Relaxed structures from a DFT study of interstitial H in amorphous In-Zn oxide (In:Zn = 2:1)

They can include metastable forms and reference structures, such as a clean host or a free molecule. Learned potentials proposed many of the starting structures, and made any amorphous part.

A periodic cell (HIn48O96Zn24, charge +1), relaxed in r2SCAN:
169
Lattice="13.0018 0 0 0 13.0018 0 0 0 13.0018" pbc="T T T"
O 4.409 11.328 0.011
O 6.813 12.948 0.049
O 3.925 4.037 0.121
O 6.787 5.29 0.135
In 8.831 4.787 0.262
O 4.634 7.439 0.326
Zn 2.664 2.719 0.705
Zn 12.596 3.904 0.69
O 7.736 2.923 0.938
O 2.208 6.212 1.019
In 5.677 3.457 1.169
Zn 0.301 6.689 1.247
O 9.752 12.152 1.322
O 4.363 1.679 1.369
Zn 6.006 6.512 1.395
In 2.909 8.26 1.422
O 11.002 3.124 1.59
Zn 10.042 10.251 1.711
O 12.091 10.559 1.709
O 0.055 0.754 1.811
In 10.794 1.088 1.783
O 4.714 9.55 1.95
In 7.744 12.469 1.895
Zn 4.55 11.452 2.105
O 12.859 5.127 2.184
O 9.349 5.195 2.237
O 4.976 5.073 2.524
O 0.956 8.13 2.502
O 7.038 7.543 2.628
O 2.972 12.373 2.595
O 8.767 1.165 2.743
O 2.253 3.099 2.681
In 2.871 5.199 2.718
O 10.275 8.635 2.757
Zn 12.602 12.18 2.901
In 8.422 3.286 3.008
O 5.991 12.416 3.058
Zn 0.575 2.011 3.226
O 3.545 7.33 3.2
In 12.271 9.114 3.22
In 3.367 1.339 3.276
O 6.373 2.991 3.295
In 11.2 4.516 3.261
In 8.935 6.984 3.466
In 5.351 8.35 3.603
O 8.494 11.251 3.657
O 11.323 0.465 3.829
Zn 6.105 1.292 4.09
O 0.305 10.855 4.079
In 9.355 0.012 4.448
O 12.686 3.27 4.445
In 5.887 4.774 4.419
O 7.908 5.085 4.441
In 2.282 11.666 4.415
O 1.575 0.776 4.491
O 9.909 3.198 4.497
In 1.937 7.891 4.474
O 3.004 9.72 4.502
O 10.581 5.983 4.691
O 2.335 5.668 4.77
O 4.441 1.655 4.988
In 6.519 11.492 5.011
O 12.891 8.323 5.098
Zn 9.274 10.054 5.145
O 5.574 6.844 5.171
O 8.796 8.213 5.198
O 7.367 0.515 5.286
O 5.853 9.454 5.341
In 0.934 4.45 5.616
In 11.366 2.207 5.737
O 4.46 11.878 5.69
Zn 11.619 7.049 5.874
O 10.95 10.863 5.924
In 9.237 4.649 6.028
In 12.968 10.304 6.119
O 9.868 0.871 6.285
O 5.096 4.44 6.314
In 7.098 7.835 6.304
In 3.958 9.919 6.358
O 8.052 11.033 6.352
In 4.002 6.23 6.474
O 2.794 7.973 6.513
O 1.58 11.646 6.487
Zn 4.467 0.615 6.621
In 1.432 0.788 6.599
O 1.674 2.917 6.677
O 0.032 5.947 6.802
H 9.864 8.158 6.886
O 10.984 3.882 7.018
O 12.408 0.928 7.246
In 7.931 1.084 7.233
O 8.023 6.039 7.18
O 10.553 7.739 7.44
In 10.832 12.337 7.395
O 8.063 3.222 7.467
O 0.224 9.147 7.801
O 5.984 0.463 7.914
In 1.244 7.343 7.882
O 3.009 1.033 8.028
In 6.406 4.722 7.957
O 2.674 5.509 8.037
O 7.754 8.706 8.124
O 5.292 6.907 8.243
Zn 8.024 10.796 8.212
O 4.642 10.172 8.308
In 2.765 3.346 8.379
O 8.989 12.562 8.404
In 12.074 4.965 8.468
O 4.917 3.482 8.926
In 8.753 6.892 9.043
O 11.521 11.134 8.959
Zn 5.429 11.849 9.021
Zn 12.523 1.87 9.053
In 11.594 8.907 9.063
O 0.438 3.595 9.221
In 9.035 3.569 9.505
O 10.276 5.324 9.502
O 2.4 8.097 9.51
In 6.117 8.797 9.456
In 5.77 1.738 9.621
O 12.694 6.824 9.564
O 10.694 2.108 9.732
O 7.54 5.071 9.718
In 3.713 6.46 9.656
Zn 3.285 9.816 9.708
O 6.931 10.865 9.846
Zn 9.501 0.584 9.907
O 7.824 1.814 9.912
In 2.628 0.614 10.124
In 0.183 11.47 10.12
O 0.476 0.586 10.217
O 2.301 11.367 10.238
O 10.119 8.074 10.258
O 4.704 0.078 10.411
O 2.755 2.775 10.428
O 7.404 7.642 10.724
O 12.892 9.433 10.728
O 4.639 9.014 10.895
O 4.829 5.523 11.031
Zn 1.09 4.01 11.089
O 2.09 5.807 11.136
Zn 4.353 3.632 11.206
In 1.099 7.671 11.153
Zn 6.682 5.904 11.294
In 11.209 6.302 11.273
O 8.906 12.855 11.535
Zn 7.46 11.538 11.626
Zn 11.052 2.701 11.653
O 9.208 3.381 11.732
O 5.726 2.249 11.795
O 12.068 4.423 11.822
In 8.903 8.557 11.979
In 7.834 1.735 12.163
O 2.565 0.38 12.34
O 0.267 11.652 12.311
In 2.408 11.214 12.411
O 9.562 6.61 12.524
Zn 10.38 12.08 12.475
O 11.29 0.947 12.589
Zn 3.542 5.89 12.593
O 12.546 7.471 12.638
O 10.346 10.045 12.599
In 4.761 0.446 12.653
In 0.415 0.768 12.672
O 7.422 9.901 12.732
O 0.974 2.822 12.793
O 1.863 9.208 12.813
In 5.409 9.354 12.828
In 12.463 9.677 12.831

A periodic cell (HIn48O96Zn24, charge +1), relaxed in HSE06:
169
Lattice="13.0018 0 0 0 13.0018 0 0 0 13.0018" pbc="T T T"
O 4.391 11.333 0.025
O 3.934 4.03 0.144
O 6.787 5.305 0.116
O 6.799 12.953 0.059
In 8.808 4.809 0.255
O 4.633 7.453 0.324
Zn 2.647 2.737 0.733
Zn 12.585 3.896 0.691
O 7.693 2.934 0.937
O 2.229 6.205 1.054
In 5.658 3.449 1.209
Zn 0.321 6.694 1.251
O 9.733 12.132 1.325
O 4.353 1.672 1.385
Zn 6.007 6.511 1.38
In 2.92 8.255 1.429
O 11.018 3.098 1.624
Zn 10.057 10.226 1.686
O 12.102 10.525 1.683
O 0.077 0.744 1.805
In 10.803 1.073 1.769
In 7.743 12.485 1.898
O 4.719 9.549 1.952
Zn 4.542 11.451 2.127
O 12.821 5.137 2.166
O 9.345 5.176 2.225
O 4.978 5.073 2.545
O 0.979 8.131 2.509
O 7.052 7.524 2.626
O 8.772 1.178 2.716
O 2.251 3.103 2.701
In 2.884 5.202 2.741
O 2.979 12.372 2.657
O 10.302 8.62 2.751
Zn 12.592 12.153 2.865
In 8.436 3.288 2.993
O 6.007 12.414 3.055
O 3.564 7.355 3.217
In 12.291 9.101 3.207
In 3.348 1.339 3.293
Zn 0.55 1.996 3.253
O 6.4 3.016 3.32
In 11.2 4.509 3.262
In 8.956 6.987 3.458
In 5.382 8.34 3.586
O 8.495 11.28 3.674
O 11.312 0.426 3.768
Zn 6.108 1.306 4.096
O 0.284 10.844 4.072
In 9.365 0.039 4.42
In 5.918 4.809 4.421
O 7.926 5.121 4.439
In 2.238 11.673 4.443
O 1.57 0.791 4.513
O 9.898 3.21 4.504
O 12.675 3.274 4.484
In 1.952 7.892 4.482
O 2.956 9.741 4.56
O 2.312 5.671 4.749
O 10.59 5.982 4.678
O 4.441 1.639 4.981
In 6.534 11.506 5.003
O 12.904 8.316 5.083
O 5.594 6.864 5.189
O 8.811 8.223 5.181
Zn 9.273 10.077 5.156
O 7.384 0.526 5.276
O 5.871 9.459 5.297
In 0.951 4.45 5.625
O 4.495 11.865 5.715
In 11.339 2.264 5.79
Zn 11.639 7.04 5.869
In 9.233 4.677 6.019
O 10.957 10.863 5.952
In 12.957 10.288 6.112
O 9.885 0.867 6.256
O 5.127 4.469 6.304
In 7.132 7.843 6.285
In 4.01 9.906 6.337
O 8.031 11.029 6.358
In 4.046 6.248 6.512
O 2.813 7.948 6.513
O 1.504 11.684 6.481
Zn 4.472 0.606 6.624
In 1.405 0.809 6.61
O 1.678 2.929 6.696
O 0.045 5.934 6.816
H 9.882 8.153 6.879
O 10.953 3.929 7.032
In 7.941 1.085 7.209
O 8.023 6.039 7.182
O 12.389 0.968 7.255
O 10.566 7.736 7.431
In 10.85 12.35 7.389
O 8.071 3.207 7.478
O 0.219 9.114 7.778
O 6.006 0.467 7.915
In 1.259 7.335 7.873
O 2.994 1.024 8.019
In 6.424 4.694 7.952
O 2.692 5.492 8.036
O 7.737 8.692 8.113
Zn 8.029 10.808 8.212
O 5.275 6.899 8.278
O 4.643 10.156 8.293
In 2.801 3.335 8.368
O 9.011 12.589 8.383
In 12.064 4.982 8.481
O 4.934 3.451 8.892
O 11.554 11.133 8.936
In 8.749 6.889 9.038
Zn 5.425 11.842 9.013
Zn 12.51 1.877 9.082
In 11.607 8.901 9.057
O 0.4 3.609 9.234
In 9.031 3.574 9.524
O 10.268 5.33 9.516
O 2.398 8.072 9.512
In 6.118 8.795 9.452
In 5.769 1.722 9.619
O 12.689 6.822 9.575
O 10.672 2.117 9.748
O 7.539 5.064 9.703
In 3.696 6.433 9.662
Zn 3.285 9.796 9.687
O 6.936 10.868 9.832
Zn 9.46 0.6 9.912
O 7.807 1.838 9.946
In 2.626 0.612 10.117
In 0.191 11.47 10.114
O 0.486 0.576 10.209
O 10.117 8.08 10.236
O 2.299 11.352 10.225
O 4.691 0.075 10.396
O 2.758 2.773 10.401
O 7.411 7.634 10.696
O 12.899 9.432 10.716
O 4.658 9.047 10.892
O 4.809 5.5 11.027
Zn 1.076 4.012 11.084
In 1.093 7.669 11.147
Zn 4.34 3.612 11.23
O 2.084 5.815 11.155
Zn 6.662 5.904 11.269
In 11.207 6.302 11.278
O 8.887 12.868 11.545
Zn 7.452 11.536 11.628
Zn 11.029 2.701 11.667
O 5.697 2.22 11.784
O 9.189 3.384 11.759
O 12.049 4.428 11.835
In 8.9 8.551 11.951
In 7.8 1.747 12.173
O 2.563 0.362 12.323
O 0.278 11.643 12.296
In 2.411 11.198 12.381
O 9.561 6.619 12.512
Zn 10.354 12.08 12.479
O 11.303 0.938 12.599
Zn 3.542 5.883 12.606
O 12.555 7.477 12.632
O 10.342 10.034 12.581
In 4.746 0.443 12.661
In 0.424 0.756 12.679
O 7.408 9.875 12.697
O 0.969 2.81 12.787
O 1.884 9.201 12.812
In 5.394 9.368 12.828
In 12.46 9.674 12.804

A periodic cell (In48O96Zn24), relaxed in r2SCAN:
168
Lattice="13.0018 0 0 0 13.0018 0 0 0 13.0018" pbc="T T T"
O 4.444 11.315 0.006
O 3.922 4.033 0.115
O 6.758 5.242 0.113
O 6.821 12.99 0.064
In 8.809 4.799 0.257
O 4.622 7.423 0.305
Zn 2.661 2.718 0.697
Zn 12.603 3.895 0.686
O 7.748 2.925 0.943
O 2.21 6.215 1.013
In 5.673 3.436 1.166
Zn 0.305 6.692 1.245
O 9.779 12.133 1.323
O 4.35 1.673 1.358
Zn 5.976 6.468 1.363
In 2.935 8.266 1.409
O 11.03 3.107 1.603
Zn 10.065 10.223 1.669
O 12.112 10.552 1.706
O 0.065 0.742 1.803
In 10.795 1.077 1.778
O 4.747 9.514 1.924
In 7.758 12.379 1.877
Zn 4.563 11.412 2.079
O 12.873 5.123 2.179
O 9.374 5.179 2.22
O 4.965 5.047 2.531
O 0.96 8.129 2.505
O 7.037 7.501 2.558
O 3.006 12.362 2.603
O 8.761 1.129 2.732
O 2.255 3.094 2.67
In 2.86 5.2 2.715
O 10.303 8.587 2.672
Zn 12.604 12.172 2.889
In 8.42 3.258 3
O 6.011 12.373 3.049
Zn 0.576 2.013 3.214
O 3.542 7.329 3.201
In 12.266 9.102 3.221
In 3.376 1.336 3.271
O 6.36 2.947 3.283
In 11.211 4.521 3.26
In 8.938 6.97 3.402
In 5.38 8.306 3.576
O 8.505 11.232 3.703
O 11.336 0.469 3.827
Zn 6.12 1.23 4.06
O 0.297 10.855 4.08
O 12.694 3.273 4.439
In 5.883 4.733 4.425
O 7.904 5.016 4.386
In 2.276 11.668 4.408
In 9.372 13 4.441
O 1.581 0.782 4.476
O 9.921 3.18 4.478
In 1.916 7.887 4.47
O 2.97 9.72 4.505
O 10.574 5.998 4.683
O 2.326 5.665 4.765
O 4.465 1.634 4.978
In 6.552 11.451 5.01
O 8.707 8.228 5.053
O 12.848 8.326 5.115
O 5.594 6.824 5.166
Zn 9.315 10.005 5.236
O 7.375 0.478 5.3
O 5.835 9.431 5.312
In 0.906 4.475 5.631
In 11.374 2.203 5.728
O 4.484 11.861 5.686
O 10.951 10.909 5.913
In 9.246 4.641 5.982
Zn 11.45 7.152 5.956
In 12.963 10.311 6.119
O 9.863 0.876 6.282
O 5.101 4.435 6.328
In 7.122 7.876 6.293
In 3.966 9.907 6.337
O 8.014 10.909 6.41
In 3.999 6.224 6.45
O 2.793 7.966 6.503
O 1.575 11.67 6.475
Zn 4.483 0.593 6.611
In 1.432 0.801 6.586
O 1.675 2.922 6.655
O 0.02 5.982 6.784
O 10.999 3.892 6.989
O 8.017 6.03 7.076
O 12.406 0.933 7.243
In 7.924 1.115 7.231
In 10.821 12.35 7.415
O 8.062 3.252 7.493
O 10.624 7.681 7.592
O 0.271 9.221 7.836
O 5.99 0.459 7.92
In 1.214 7.373 7.857
O 3.02 1.043 8.011
In 6.41 4.802 7.98
O 2.657 5.485 8
O 7.69 8.633 8.213
O 5.265 6.876 8.256
O 4.652 10.16 8.289
Zn 8.005 10.782 8.27
In 2.784 3.338 8.353
In 12.087 4.999 8.444
O 8.959 12.575 8.399
In 8.997 6.931 8.775
O 4.946 3.506 8.932
O 11.484 11.139 8.975
Zn 5.426 11.829 9.034
Zn 12.509 1.884 9.051
In 11.575 8.88 9.054
O 0.432 3.601 9.206
In 9.01 3.622 9.525
O 10.321 5.296 9.515
O 2.396 8.066 9.492
In 6.071 8.764 9.527
In 5.76 1.738 9.616
In 3.671 6.399 9.636
O 12.713 6.812 9.61
Zn 3.237 9.809 9.629
O 10.679 2.125 9.727
O 7.613 5.287 9.694
Zn 9.481 0.613 9.895
O 7.812 1.859 9.919
O 6.927 10.858 9.895
In 2.619 0.615 10.108
In 0.171 11.457 10.1
O 0.467 0.585 10.201
O 2.288 11.373 10.183
O 10.033 8.078 10.297
O 4.699 0.075 10.399
O 2.767 2.775 10.404
O 12.88 9.422 10.713
O 4.552 9.136 10.909
O 4.838 5.522 11.013
Zn 1.075 4.002 11.071
O 2.09 5.784 11.134
In 1.093 7.656 11.145
Zn 4.362 3.633 11.204
O 7.05 7.903 11.23
Zn 6.687 5.985 11.296
In 11.182 6.312 11.287
O 8.908 12.88 11.531
Zn 11.049 2.704 11.645
O 9.201 3.397 11.729
Zn 7.454 11.567 11.661
O 5.718 2.243 11.794
O 12.059 4.426 11.834
In 8.879 8.596 12.036
In 7.83 1.745 12.17
O 2.574 0.358 12.313
In 2.468 11.172 12.345
O 0.307 11.636 12.29
O 9.541 6.624 12.547
Zn 10.38 12.083 12.459
O 11.3 0.943 12.582
Zn 3.54 5.882 12.581
O 12.543 7.469 12.64
O 10.382 10.059 12.575
In 4.761 0.429 12.652
In 0.428 0.743 12.665
O 0.975 2.806 12.775
O 1.85 9.196 12.806
In 5.544 9.269 12.768
In 12.496 9.679 12.825
O 7.5 10.067 12.936

A periodic cell (In48O96Zn24), relaxed in HSE06:
168
Lattice="13.0018 0 0 0 13.0018 0 0 0 13.0018" pbc="T T T"
O 4.384 11.331 0.024
O 3.933 4.021 0.131
O 6.778 5.289 0.077
O 6.799 12.948 0.06
In 8.795 4.802 0.249
O 4.614 7.455 0.317
Zn 2.642 2.735 0.72
Zn 12.595 3.893 0.706
O 7.687 2.928 0.941
O 2.226 6.205 1.059
In 5.65 3.436 1.202
Zn 5.989 6.487 1.338
Zn 0.316 6.696 1.263
O 9.738 12.139 1.323
O 4.341 1.663 1.376
In 2.914 8.254 1.445
O 11.05 3.091 1.654
Zn 10.059 10.227 1.673
O 12.111 10.518 1.677
O 0.088 0.74 1.795
In 10.805 1.072 1.77
In 7.747 12.484 1.901
O 4.719 9.544 1.955
Zn 4.536 11.446 2.127
O 12.832 5.137 2.184
O 9.355 5.157 2.217
O 4.962 5.064 2.536
O 0.975 8.124 2.531
O 7.039 7.496 2.568
O 8.775 1.177 2.725
O 2.243 3.099 2.687
In 2.868 5.2 2.749
O 10.32 8.587 2.674
O 2.975 12.365 2.662
Zn 12.597 12.143 2.846
In 8.425 3.283 3.005
O 6.001 12.411 3.047
O 3.555 7.36 3.234
In 12.277 9.092 3.213
In 3.336 1.338 3.286
Zn 0.533 2.001 3.253
O 6.379 2.998 3.308
In 11.204 4.522 3.281
In 8.958 6.98 3.387
In 5.4 8.311 3.572
O 8.492 11.272 3.664
O 11.316 0.405 3.751
Zn 6.099 1.289 4.092
O 0.278 10.84 4.068
In 9.379 0.012 4.419
In 5.904 4.794 4.414
O 7.913 5.08 4.405
In 2.224 11.678 4.449
O 1.564 0.801 4.505
O 9.904 3.215 4.506
O 12.672 3.276 4.5
In 1.92 7.881 4.502
O 2.91 9.74 4.585
O 2.299 5.667 4.749
O 10.575 6.007 4.684
O 4.431 1.628 4.976
O 8.728 8.247 5.023
In 6.546 11.488 4.985
O 12.842 8.316 5.103
O 5.608 6.852 5.183
Zn 9.295 10.042 5.215
O 7.386 0.516 5.265
O 5.862 9.454 5.274
In 0.919 4.479 5.652
O 4.499 11.855 5.705
In 11.326 2.288 5.817
O 10.96 10.889 5.932
In 9.232 4.7 5.997
Zn 11.451 7.153 5.985
In 12.954 10.285 6.112
O 9.889 0.863 6.247
O 5.125 4.462 6.304
In 7.174 7.843 6.257
In 4.018 9.893 6.326
O 8.039 11.035 6.35
In 4.058 6.249 6.513
O 2.819 7.937 6.513
O 1.48 11.716 6.477
Zn 4.468 0.59 6.618
In 1.395 0.832 6.602
O 1.68 2.943 6.688
O 0.037 5.968 6.81
O 10.932 3.948 7.048
O 8.015 6.037 7.148
In 7.939 1.081 7.195
O 12.383 0.99 7.259
In 10.857 12.357 7.393
O 8.068 3.195 7.464
O 10.616 7.601 7.65
O 0.287 9.163 7.797
O 6.005 0.46 7.908
In 6.435 4.704 7.948
In 1.255 7.341 7.877
O 2.994 1.027 8.008
O 2.699 5.488 8.033
O 7.721 8.716 8.083
Zn 8.037 10.796 8.205
O 5.271 6.89 8.279
O 4.646 10.152 8.282
In 2.806 3.339 8.36
O 9.009 12.589 8.377
In 12.036 5.063 8.472
O 4.934 3.449 8.891
In 8.916 6.973 8.907
O 11.555 11.128 8.922
In 11.62 8.849 9.027
Zn 5.433 11.831 9.01
Zn 12.51 1.907 9.085
O 0.368 3.647 9.226
In 6.135 8.766 9.444
In 9.033 3.577 9.516
O 2.414 8.067 9.518
In 5.773 1.72 9.609
O 10.277 5.314 9.577
O 12.752 6.809 9.622
O 7.55 5.045 9.673
In 3.697 6.422 9.663
Zn 3.297 9.79 9.679
O 10.667 2.111 9.752
O 6.943 10.864 9.829
Zn 9.454 0.598 9.908
O 7.806 1.834 9.947
In 2.623 0.613 10.106
In 0.195 11.454 10.089
O 0.485 0.573 10.191
O 2.305 11.348 10.218
O 10.173 8.084 10.332
O 4.69 0.072 10.387
O 2.751 2.775 10.39
O 7.457 7.626 10.652
O 12.907 9.43 10.712
O 4.678 9.052 10.883
O 4.827 5.504 11.025
Zn 1.057 4.03 11.069
Zn 4.344 3.617 11.213
O 2.099 5.809 11.167
Zn 6.699 5.9 11.213
In 1.104 7.669 11.155
In 11.2 6.315 11.311
O 8.883 12.864 11.542
Zn 7.456 11.524 11.625
Zn 11.032 2.714 11.662
O 5.693 2.213 11.78
O 9.186 3.37 11.767
O 12.047 4.436 11.865
In 8.892 8.535 11.958
In 7.797 1.742 12.17
O 2.562 0.359 12.312
O 0.273 11.644 12.282
In 2.403 11.194 12.373
Zn 10.356 12.087 12.474
O 11.3 0.945 12.597
Zn 3.543 5.878 12.606
O 9.562 6.621 12.573
O 12.565 7.485 12.649
O 10.33 10.052 12.583
In 4.745 0.435 12.651
In 0.42 0.755 12.667
O 7.401 9.867 12.701
O 0.967 2.808 12.775
O 1.897 9.2 12.819
In 5.387 9.366 12.827
In 12.438 9.674 12.787

A periodic cell (HIn48O96Zn24, charge +1), relaxed in r2SCAN:
169
Lattice="13.0018 0 0 0 13.0018 0 0 0 13.0018" pbc="T T T"
O 4.4 11.296 -0.001
O 3.949 4.037 0.096
O 6.775 5.269 0.091
O 6.809 12.924 0.062
In 8.799 4.807 0.224
O 4.652 7.409 0.319
Zn 2.682 2.7 0.606
Zn 12.609 4.013 0.615
O 7.75 2.89 0.95
O 2.185 6.21 0.969
In 5.672 3.396 1.165
Zn 0.288 6.763 1.226
O 9.914 12.106 1.328
O 4.309 1.658 1.36
Zn 6.016 6.478 1.376
In 2.908 8.254 1.383
H 11.084 10.908 1.519
O 11.961 10.433 1.553
O 0.119 0.705 1.826
In 10.869 0.942 1.818
In 7.851 12.386 1.82
O 11.466 2.937 1.857
O 4.73 9.516 1.941
Zn 4.601 11.436 2.074
O 9.406 4.993 2.208
O 12.817 5.204 2.153
O 4.992 5.014 2.51
O 0.941 8.2 2.461
O 2.204 3.133 2.591
O 7.075 7.507 2.613
O 3.002 12.318 2.594
In 2.878 5.204 2.666
O 8.836 1.04 2.792
Zn 0.348 2.438 2.776
O 10.334 8.296 2.83
In 8.422 3.133 3.027
O 6.056 12.334 3.012
In 3.186 1.327 3.236
O 3.508 7.287 3.154
In 12.23 9.167 3.177
O 6.362 2.861 3.297
In 11.235 4.527 3.327
Zn 9.069 9.508 3.433
Zn 12.981 12.621 3.445
In 8.883 6.693 3.504
In 5.32 8.287 3.579
O 8.379 11.196 3.59
O 11.329 0.508 3.99
Zn 6.035 1.111 4.01
O 0.336 10.847 4.035
O 12.723 3.309 4.446
In 5.86 4.635 4.406
O 7.887 4.96 4.427
In 1.887 7.853 4.438
In 2.444 11.579 4.437
O 1.482 0.632 4.461
O 9.921 3.165 4.492
O 3.059 9.617 4.483
In 9.383 12.827 4.524
O 2.331 5.632 4.745
O 10.528 5.931 4.795
O 4.368 1.525 4.91
O 8.602 8.299 4.972
In 6.58 11.365 5.024
O 5.548 6.746 5.098
O 12.85 8.319 5.053
O 7.351 0.39 5.279
O 5.841 9.372 5.341
In 11.401 2.121 5.649
In 0.935 4.442 5.663
O 4.506 11.781 5.684
Zn 11.5 7.148 5.944
O 10.997 10.87 5.953
In 9.257 4.538 6.053
In 0.017 10.285 6.09
O 9.853 0.846 6.293
O 5.088 4.363 6.305
In 7.035 7.745 6.262
Zn 9.562 9.477 6.303
In 3.963 6.149 6.4
In 3.953 9.824 6.379
O 8.199 10.926 6.361
O 2.781 7.911 6.482
O 1.668 11.581 6.471
Zn 4.485 0.547 6.583
In 1.464 0.737 6.573
O 1.73 2.865 6.629
O 12.986 5.965 6.769
O 11.035 3.774 7.003
O 8.049 6.018 7.103
O 12.443 0.888 7.219
In 7.923 1.08 7.202
O 8.053 3.209 7.442
O 10.471 8.057 7.366
In 10.858 12.358 7.428
O 0.291 9.156 7.78
O 5.986 0.433 7.9
In 6.404 4.729 7.942
In 1.23 7.317 7.869
O 3.034 0.983 8.012
O 2.657 5.444 7.985
O 7.695 8.694 8.044
O 5.295 6.834 8.153
Zn 7.963 10.887 8.232
O 4.64 10.136 8.311
In 2.791 3.287 8.351
In 12.098 4.917 8.434
O 8.985 12.584 8.411
O 4.934 3.469 8.925
In 8.822 6.954 8.909
O 11.541 11.132 8.948
Zn 12.527 1.842 9.019
In 11.607 8.904 9.005
Zn 5.377 11.826 9.026
O 0.467 3.552 9.191
O 10.288 5.315 9.416
In 6.124 8.785 9.438
In 9.037 3.582 9.498
O 12.733 6.767 9.533
O 2.438 8.039 9.476
In 5.774 1.715 9.611
In 3.72 6.39 9.589
O 10.699 2.107 9.709
O 7.568 5.102 9.667
Zn 3.275 9.77 9.72
O 6.913 10.867 9.843
Zn 9.49 0.605 9.911
O 7.819 1.844 9.899
In 2.631 0.588 10.121
In 0.207 11.449 10.091
O 0.485 0.567 10.194
O 10.161 8.007 10.218
O 2.327 11.349 10.223
O 4.711 0.066 10.412
O 2.791 2.744 10.413
O 12.969 9.388 10.63
O 7.444 7.664 10.669
O 4.658 8.99 10.881
Zn 1.125 3.969 11.047
O 4.86 5.529 10.994
O 2.116 5.755 11.1
In 1.132 7.629 11.131
Zn 4.393 3.633 11.181
Zn 6.714 5.938 11.244
In 11.188 6.293 11.215
O 8.869 12.906 11.542
Zn 11.068 2.67 11.62
Zn 7.466 11.535 11.623
O 9.223 3.38 11.735
O 5.727 2.224 11.807
O 12.038 4.416 11.791
In 8.932 8.599 11.924
O 10.365 10.159 12.081
In 7.829 1.733 12.16
O 2.556 0.352 12.334
O 0.27 11.6 12.283
In 2.391 11.17 12.403
Zn 10.347 12.067 12.438
O 9.561 6.625 12.516
O 11.305 0.96 12.579
Zn 3.557 5.887 12.558
O 12.53 7.464 12.576
In 12.306 9.637 12.644
In 4.755 0.411 12.659
In 0.411 0.726 12.674
O 1.929 9.14 12.73
O 7.422 9.899 12.719
O 0.965 2.812 12.758
In 5.418 9.331 12.811
